Relaxed structures from a DFT study of one Mo atom on free-standing monolayer 1H-MoS2 with one S vacancy in the upper face, at 4% biaxial tension

They can include metastable forms and reference structures, such as a clean host or a free molecule. Learned potentials proposed many of the starting structures, and made any amorphous part.

A slab (Mo28S53, net moment 2 μB), relaxed in r2SCAN+rVV10:
81
Lattice="14.8468 8.5718 0 -14.8468 8.5718 0 0 0 17" pbc="T T F"
S 1.577 2.84 6.889
S 4.929 2.847 6.88
S -4.945 2.927 6.944
S -6.599 5.734 6.912
S -0.01 5.736 6.93
S 3.29 5.707 6.885
S 6.61 5.716 6.872
S 9.911 5.724 6.872
S -3.319 5.782 6.928
S -11.6 8.519 6.889
S -8.26 8.569 6.885
S -4.958 8.597 6.89
S -1.64 8.582 6.91
S 1.665 8.563 6.912
S 4.966 8.553 6.89
S 8.263 8.596 6.891
S 11.628 8.612 6.895
S -6.592 11.44 6.872
S -3.271 11.432 6.891
S 0.062 11.399 6.944
S 3.348 11.379 6.927
S 6.611 11.434 6.91
S -1.576 14.339 6.895
S 4.963 14.269 6.93
S -1.719 2.984 6.98
S 1.725 14.164 6.979
Mo 14.118 8.15 7.339
Mo 1.67 0.965 8.39
Mo -6.608 3.835 8.44
Mo 3.28 3.806 8.4
Mo 6.598 3.811 8.386
Mo 4.961 6.648 8.398
Mo -8.238 6.679 8.425
Mo -4.966 6.722 8.433
Mo -1.661 6.709 8.446
Mo 1.664 6.671 8.426
Mo 8.264 6.674 8.394
Mo 11.532 6.66 8.398
Mo -9.912 9.511 8.4
Mo -6.609 9.546 8.399
Mo -3.303 9.538 8.412
Mo 0.016 9.505 8.44
Mo 3.337 9.483 8.433
Mo 6.607 9.516 8.412
Mo 9.882 9.569 8.425
Mo -1.619 12.348 8.425
Mo -4.935 12.393 8.394
Mo 4.979 12.352 8.446
Mo -3.343 3.944 8.501
Mo -0.029 3.857 8.467
Mo 1.743 12.278 8.501
Mo 3.326 15.191 8.467
Mo -1.894 1.282 8.628
Mo 0.165 14.864 8.627
S 14.76 8.523 9.619
S 1.65 2.841 9.934
S 4.941 2.854 9.901
S 3.316 5.695 9.925
S 6.614 5.705 9.909
S 9.898 5.716 9.919
S 4.983 8.527 9.936
S -11.562 8.582 9.934
S -8.258 8.598 9.925
S -4.971 8.625 9.936
S 8.245 8.579 9.926
S -6.6 11.45 9.909
S -3.295 11.426 9.926
S -4.987 2.893 9.972
S -9.846 5.704 9.96
S -6.605 5.747 9.954
S -3.336 5.838 9.991
S 0.016 5.766 9.96
S -1.659 8.599 9.954
S 1.674 8.551 9.953
S 11.431 8.567 9.989
S 3.388 11.337 9.991
S 0.011 11.381 9.972
S 6.617 11.409 9.954
S -1.713 14.191 9.988
S -1.68 3.115 10.128
S 1.858 14.133 10.128

A slab (Mo27S53), relaxed in r2SCAN+rVV10:
80
Lattice="14.8468 8.5718 0 -14.8468 8.5718 0 0 0 17" pbc="T T F"
S -4.963 8.558 6.949
S 4.935 8.557 6.949
S -1.688 2.855 6.981
S 1.661 2.854 6.984
S -6.618 5.704 6.953
S -3.324 5.721 6.952
S -0.014 5.697 6.975
S 3.296 5.72 6.953
S 6.59 5.703 6.953
S -11.54 8.574 6.983
S -8.24 8.557 6.953
S -1.663 8.551 6.952
S 1.636 8.551 6.953
S 8.211 8.557 6.952
S 11.512 8.573 6.98
S -9.898 11.423 6.974
S -6.607 11.418 6.953
S -3.326 11.396 6.952
S -0.014 11.399 6.972
S 3.298 11.395 6.952
S 6.579 11.419 6.952
S 9.87 11.423 6.972
S -1.66 14.246 6.981
S 1.634 14.245 6.982
S -4.96 14.274 6.974
S 4.932 14.274 6.975
Mo -3.333 3.845 8.485
Mo -0.014 3.808 8.497
Mo 3.305 3.844 8.487
Mo -8.25 6.657 8.479
Mo -4.97 6.662 8.472
Mo -1.673 6.661 8.479
Mo 1.646 6.661 8.479
Mo 4.943 6.662 8.472
Mo 8.223 6.657 8.478
Mo -9.859 9.503 8.487
Mo -6.601 9.513 8.472
Mo -3.317 9.499 8.471
Mo -0.014 9.492 8.477
Mo 3.289 9.499 8.472
Mo 6.574 9.512 8.471
Mo 9.832 9.503 8.485
Mo -1.696 12.326 8.485
Mo 1.669 12.326 8.485
Mo -8.246 12.377 8.478
Mo -4.965 12.355 8.478
Mo 4.937 12.355 8.479
Mo 8.219 12.376 8.477
Mo -3.323 15.219 8.496
Mo 3.296 15.218 8.497
Mo -13 9.632 8.585
Mo 12.973 9.631 8.582
Mo -0.014 14.982 8.582
S -0.015 17.129 9.437
S -1.709 2.941 10.049
S -6.614 5.704 9.996
S -3.331 5.735 10.003
S -0.014 5.719 9.997
S 3.304 5.736 10.004
S 6.587 5.705 9.996
S 11.427 8.547 10.048
S -8.222 8.556 10.004
S -4.962 8.558 9.993
S -1.666 8.554 9.996
S 1.639 8.554 9.996
S 4.935 8.558 9.993
S 8.195 8.556 10.003
S -9.883 11.432 9.993
S -6.608 11.415 9.996
S -3.334 11.382 10.003
S -0.014 11.382 9.992
S 3.307 11.382 10.003
S 6.58 11.414 9.996
S 9.856 11.431 9.991
S -1.726 14.185 10.048
S 1.698 14.184 10.049
S -4.978 14.264 9.997
S 4.951 14.263 9.998
S 1.68 2.942 10.051
S -11.454 8.547 10.051
